Relaxed structures from a DFT study of these cases:
- tricarbonyl(trimethylenemethane)ruthenium adsorbed on a full inhibitor layer of acetic acid (bound by AcOH → C2H3O2* + ½ H2; 6.8 per nm²) on bare Co(0001)
- the reaction [C2H3O2]* + Ru(tmm)(CO)3 → [C2H3O2]Ru(tmm)(CO)2* + CO (Ru(tmm)(CO)3 = tricarbonyl(trimethylenemethane)ruthenium) at a full inhibitor layer of acetic acid (bound by AcOH → C2H3O2* + ½ H2; 6.8 per nm²) on bare Co(0001)
- the reaction Ru(tmm)(CO)3 → C7H5O3Ru* + H* (by C-H scission; Ru(tmm)(CO)3 = tricarbonyl(trimethylenemethane)ruthenium) at a full inhibitor layer of acetic acid (bound by AcOH → C2H3O2* + ½ H2; 6.8 per nm²) on bare Co(0001)
- the reaction Ru(tmm)(CO)3 → Ru(tmm)(CO)2* + CO* (Ru(tmm)(CO)3 = tricarbonyl(trimethylenemethane)ruthenium) at a full inhibitor layer of acetic acid (bound by AcOH → C2H3O2* + ½ H2; 6.8 per nm²) on bare Co(0001)
- tricarbonyl(trimethylenemethane)ruthenium adsorbed on a full inhibitor layer of acetic acid (bound by AcOH → C2H3O2* + ½ H2; 6.8 per nm²), less one molecule per cell, on bare Co(0001)
- the reaction Ru(tmm)(CO)3 → C7H5O3Ru* + H* (by C-H scission; Ru(tmm)(CO)3 = tricarbonyl(trimethylenemethane)ruthenium) at a full inhibitor layer of acetic acid (bound by AcOH → C2H3O2* + ½ H2; 6.8 per nm²), less one molecule per cell, on bare Co(0001)
- the reaction Ru(tmm)(CO)3 → Ru(tmm)(CO)2* + CO* (Ru(tmm)(CO)3 = tricarbonyl(trimethylenemethane)ruthenium) at a full inhibitor layer of acetic acid (bound by AcOH → C2H3O2* + ½ H2; 6.8 per nm²), less one molecule per cell, on bare Co(0001)
- the reaction [C2H3O2]* + Ru(tmm)(CO)3 → [C2H3O2]Ru(tmm)(CO)2* + CO (Ru(tmm)(CO)3 = tricarbonyl(trimethylenemethane)ruthenium) at a full inhibitor layer of acetic acid (bound by AcOH → C2H3O2* + ½ H2; 6.8 per nm²), less one molecule per cell, on bare Co(0001)

They can include metastable forms and reference structures, such as a clean host or a free molecule. Learned potentials proposed many of the starting structures, and made any amorphous part.

A slab (C25Co112H33O21Ru, net moment 202.6 μB), relaxed in r2SCAN+rVV10 with the first 56 atoms held:
192
Lattice="13.0347 0 0 -6.5174 11.2884 0 0 0 27.5" pbc="T T F"
Co 3.724 0.537 6
Co 10.242 0.537 6
Co -0.466 1.344 6
Co 6.052 1.344 6
Co 1.862 2.15 6
Co 8.38 2.15 6
Co 4.19 2.957 6
Co 10.707 2.957 6
Co 0 3.763 6
Co 6.517 3.763 6
Co 2.328 4.569 6
Co 8.845 4.569 6
Co -1.862 5.375 6
Co 4.655 5.375 6
Co 0.465 6.182 6
Co 6.983 6.182 6
Co -3.724 6.988 6
Co 2.793 6.988 6
Co -1.397 7.794 6
Co 5.121 7.794 6
Co 0.931 8.601 6
Co 7.448 8.601 6
Co -3.259 9.407 6
Co 3.259 9.407 6
Co -0.931 10.213 6
Co 5.586 10.213 6
Co -5.121 11.02 6
Co 1.397 11.02 6
Co 5.121 0.269 8.001
Co 11.638 0.269 8.001
Co 0.931 1.075 8.001
Co 7.448 1.075 8.001
Co 3.259 1.881 8.001
Co 9.776 1.881 8.001
Co -0.931 2.688 8.001
Co 5.586 2.688 8.001
Co 1.397 3.494 8.001
Co 7.914 3.494 8.001
Co 3.724 4.3 8.001
Co 10.242 4.3 8.001
Co -0.465 5.107 8.001
Co 6.052 5.107 8.001
Co 1.862 5.913 8.001
Co 8.38 5.913 8.001
Co -2.328 6.719 8.001
Co 4.19 6.719 8.001
Co 0 7.526 8.001
Co 6.517 7.526 8.001
Co -4.19 8.332 8.001
Co 2.328 8.332 8.001
Co -1.862 9.138 8.001
Co 4.655 9.138 8.001
Co 0.466 9.945 8.001
Co 6.983 9.945 8.001
Co -3.724 10.751 8.001
Co 2.793 10.751 8.001
Co 10.264 0.542 10.029
Co -0.463 1.353 10.026
Co 1.869 2.185 10.044
Co 10.713 2.974 10.048
Co 7.002 6.174 10.038
Co 7.464 8.609 10.02
Co -3.241 9.429 10.028
Co 3.275 9.414 10.044
Co -0.919 10.243 10.028
Co 1.419 11.037 10.048
Co 3.738 0.55 10.057
Co 6.064 1.36 10.091
Co 8.375 2.17 10.083
Co 4.214 2.988 10.062
Co 0.006 3.757 10.1
Co 6.53 3.763 10.084
Co 2.319 4.574 10.093
Co 8.848 4.564 10.115
Co -1.864 5.373 10.082
Co 4.641 5.379 10.078
Co 0.451 6.189 10.052
Co -3.699 6.971 10.062
Co 2.804 6.998 10.058
Co -1.382 7.775 10.086
Co 5.112 7.791 10.069
Co 0.942 8.586 10.07
Co 5.596 10.182 10.085
Co -5.103 11.011 10.068
Co 0.968 1.103 11.914
Co 9.794 1.841 11.945
Co 3.258 1.894 11.942
Co 6.535 7.55 11.902
Co -4.142 8.342 11.924
Co -1.829 9.166 11.915
Co 0.488 9.972 11.921
Co 5.121 0.271 12.017
Co 11.722 0.256 11.963
Co 7.465 1.069 12.023
Co -0.957 2.632 11.982
Co 3.666 4.308 12.032
Co 10.252 4.292 12.046
Co -0.456 5.128 12.001
Co 6.048 5.136 11.963
Co 8.362 5.939 12.016
Co 1.855 5.991 11.95
Co 4.637 9.114 12.044
Co -3.703 10.749 12.022
Co 2.834 10.765 11.994
Co 5.567 2.691 12.051
Co 7.916 3.499 12.108
Co -2.323 6.711 12.06
Co 4.23 6.754 12.111
Co 0.013 7.573 12.126
Co 2.367 8.324 12.08
Co 6.994 9.999 12.08
Co 1.364 3.58 12.168
H 1.895 9.701 12.908
O 2.037 1.798 13.624
C 1.884 7.186 13.586
O 7.639 8.378 13.552
O 9.888 0.66 13.718
O 5.243 5.996 13.719
H 1.867 6.054 13.721
O -0.904 8.718 13.665
O 6.194 10.956 13.73
O 0.319 4.304 13.838
O 5.119 0.286 13.985
O 7.704 0.859 14.038
O -0.884 2.439 13.991
O 5.479 2.485 13.997
O 10.204 4.323 14.005
O 8.096 6.256 14.019
O -4.012 10.947 14.048
O 8.105 3.574 14.103
O 3.688 4.443 14.082
O -2.353 7.091 14.101
O 4.79 9.261 14.076
C 2.213 0.8 14.439
C 7.787 7.393 14.392
C -1.777 8.145 14.43
C 8.861 0.831 14.481
C -0.327 3.416 14.52
C 4.674 5.096 14.468
C 5.46 10.223 14.498
C 5.37 1.372 14.577
C 9.146 4.05 14.634
C 1.412 7.706 14.84
H 2.605 9.494 14.972
H 0.346 5.909 15.364
H -2.868 9.612 15.428
H 6.311 4.386 15.492
C 1.819 8.934 15.461
C 0.59 6.9 15.713
C -2.126 8.853 15.699
C 5.35 4.83 15.767
C 7.52 7.713 15.817
C 9.106 0.988 15.949
C 2.021 1.104 15.887
H 6.447 7.888 15.91
C 5.453 10.591 15.945
H 11.929 0.387 16.02
C -0.39 3.603 16.002
H 1.055 9.525 15.959
H 0.948 1.172 16.07
C 5.529 1.342 16.072
H 10.068 1.467 16.112
H 2.451 2.077 16.126
C 9.159 4.339 16.112
H 8.029 8.637 16.092
H -1.261 9.376 16.099
H -0.991 4.489 16.209
H 9.539 5.352 16.248
H 5.534 5.755 16.308
H -0.204 7.402 16.25
H 9.129 0.004 16.42
H 5.883 0.364 16.391
H 8.306 1.568 16.399
H 6.225 2.119 16.38
H 0.604 3.773 16.411
H 4.781 4.133 16.371
H -2.547 8.162 16.427
H 6.38 10.255 16.412
H 2.44 0.321 16.515
H -0.851 2.74 16.478
H 8.167 4.245 16.548
H 7.809 6.899 16.475
H 4.615 10.131 16.459
H 4.574 1.542 16.56
H 9.839 3.661 16.626
Ru 2.456 7.238 16.76
C 2.611 5.427 17.334
C 4.192 7.741 17.394
O 2.613 4.344 17.728
O 5.165 7.997 17.959
C 1.54 7.901 18.248
O 0.957 8.293 19.158

A slab (C18Co112H27O18, net moment 202.6 μB), relaxed in r2SCAN+rVV10 with the first 56 atoms held:
175
Lattice="13.0347 0 0 -6.5174 11.2884 0 0 0 25" pbc="T T F"
Co 3.724 0.537 6
Co 10.242 0.537 6
Co -0.466 1.344 6
Co 6.052 1.344 6
Co 1.862 2.15 6
Co 8.38 2.15 6
Co 4.19 2.957 6
Co 10.707 2.957 6
Co 0 3.763 6
Co 6.517 3.763 6
Co 2.328 4.569 6
Co 8.845 4.569 6
Co -1.862 5.375 6
Co 4.655 5.375 6
Co 0.465 6.182 6
Co 6.983 6.182 6
Co -3.724 6.988 6
Co 2.793 6.988 6
Co -1.397 7.794 6
Co 5.121 7.794 6
Co 0.931 8.601 6
Co 7.448 8.601 6
Co -3.259 9.407 6
Co 3.259 9.407 6
Co -0.931 10.213 6
Co 5.586 10.213 6
Co -5.121 11.02 6
Co 1.397 11.02 6
Co 5.121 0.269 8.001
Co 11.638 0.269 8.001
Co 0.931 1.075 8.001
Co 7.448 1.075 8.001
Co 3.259 1.881 8.001
Co 9.776 1.881 8.001
Co -0.931 2.688 8.001
Co 5.586 2.688 8.001
Co 1.397 3.494 8.001
Co 7.914 3.494 8.001
Co 3.724 4.3 8.001
Co 10.242 4.3 8.001
Co -0.465 5.107 8.001
Co 6.052 5.107 8.001
Co 1.862 5.913 8.001
Co 8.38 5.913 8.001
Co -2.328 6.719 8.001
Co 4.19 6.719 8.001
Co 0 7.526 8.001
Co 6.517 7.526 8.001
Co -4.19 8.332 8.001
Co 2.328 8.332 8.001
Co -1.862 9.138 8.001
Co 4.655 9.138 8.001
Co 0.466 9.945 8.001
Co 6.983 9.945 8.001
Co -3.724 10.751 8.001
Co 2.793 10.751 8.001
Co 10.267 0.559 10.041
Co 1.87 2.173 10.039
Co 0.461 6.197 10.036
Co 2.82 6.987 10.018
Co 0.936 8.608 10.026
Co 7.463 8.612 10.035
Co -3.242 9.425 10.044
Co 3.298 9.422 10.021
Co -0.928 10.249 10.047
Co 1.411 11.04 10.036
Co 3.74 0.547 10.077
Co -0.468 1.354 10.058
Co 6.063 1.361 10.101
Co 8.386 2.169 10.084
Co 4.218 2.979 10.065
Co 10.719 2.979 10.067
Co -0.001 3.763 10.092
Co 6.538 3.763 10.083
Co 2.33 4.561 10.067
Co 8.854 4.57 10.109
Co -1.863 5.382 10.084
Co 4.66 5.371 10.071
Co 6.998 6.177 10.058
Co -3.702 6.978 10.07
Co -1.392 7.784 10.083
Co 5.129 7.806 10.065
Co 5.594 10.198 10.12
Co -5.103 11.01 10.071
Co 0.982 1.114 11.921
Co 1.873 5.993 11.912
Co 6.547 7.559 11.934
Co -4.157 8.334 11.946
Co 2.357 8.333 11.902
Co 0.5 9.96 11.915
Co 2.826 10.727 11.914
Co 7.475 1.043 12.016
Co 9.794 1.831 11.985
Co 3.243 1.888 11.963
Co -0.936 2.654 12.021
Co 3.67 4.309 12.013
Co 10.264 4.29 12.049
Co 6.042 5.137 11.997
Co -0.433 5.169 11.997
Co 8.367 5.922 12.023
Co 4.227 6.732 12.02
Co 0.039 7.59 12.021
Co -1.825 9.166 11.953
Co -3.705 10.724 12.035
Co 5.118 0.285 12.061
Co 11.714 0.273 12.062
Co 5.572 2.706 12.054
Co 7.915 3.486 12.081
Co 1.376 3.598 12.093
Co -2.317 6.718 12.07
Co 4.614 9.1 12.075
Co 6.991 10.007 12.086
O 7.589 8.285 13.641
O 2.078 1.728 13.67
O -0.647 8.572 13.69
O 9.925 0.778 13.782
O 0.468 4.477 13.753
O 5.183 5.989 13.76
O 6.162 10.911 13.786
O 5.086 0.391 14.046
O 7.708 0.683 13.985
O 5.484 2.59 14.014
O 8.119 3.444 14.049
O 10.196 4.27 14.008
O 3.548 4.493 14.037
O 8.152 6.168 14.034
O -0.725 2.615 14.06
O -2.224 7.052 14.116
O 4.731 9.229 14.123
O -3.998 10.861 14.077
C 8.855 0.538 14.449
C 7.857 7.298 14.439
C 2.251 0.72 14.467
C -0.157 3.627 14.503
C 4.43 5.24 14.496
C -1.497 7.997 14.476
C 5.487 10.122 14.549
C 5.351 1.488 14.61
C 9.162 3.873 14.608
H -2.092 9.549 15.742
H 2.861 10.264 15.759
C 2.482 11.286 15.841
C 2.091 1.035 15.921
C 7.781 7.584 15.903
C -1.601 8.576 15.852
C -0.168 3.954 15.963
C 4.676 5.316 15.97
C 5.673 10.348 16.018
H 1.036 1.249 16.103
C 5.548 1.509 16.102
C 9.2 3.889 16.113
H -0.758 4.865 16.086
H -4.703 8.501 16.118
H 11.94 0.098 16.241
H 2.65 1.941 16.154
H 5.702 4.989 16.156
H 6.735 7.748 16.17
H 6.585 1.791 16.289
H 0.848 4.165 16.299
H 4.588 6.353 16.299
H -0.606 8.755 16.26
H 6.726 10.21 16.26
H 1.519 11.271 16.343
H 9.723 0.579 16.412
H 2.417 0.207 16.547
H 5.342 0.537 16.547
H 9.778 3.03 16.463
H -0.613 3.15 16.545
H 8.195 3.833 16.525
H 3.977 4.687 16.515
H 9.709 4.791 16.455
H 8.179 6.751 16.476
H -2.184 7.932 16.508
H 4.919 2.274 16.557
H 5.059 9.674 16.611
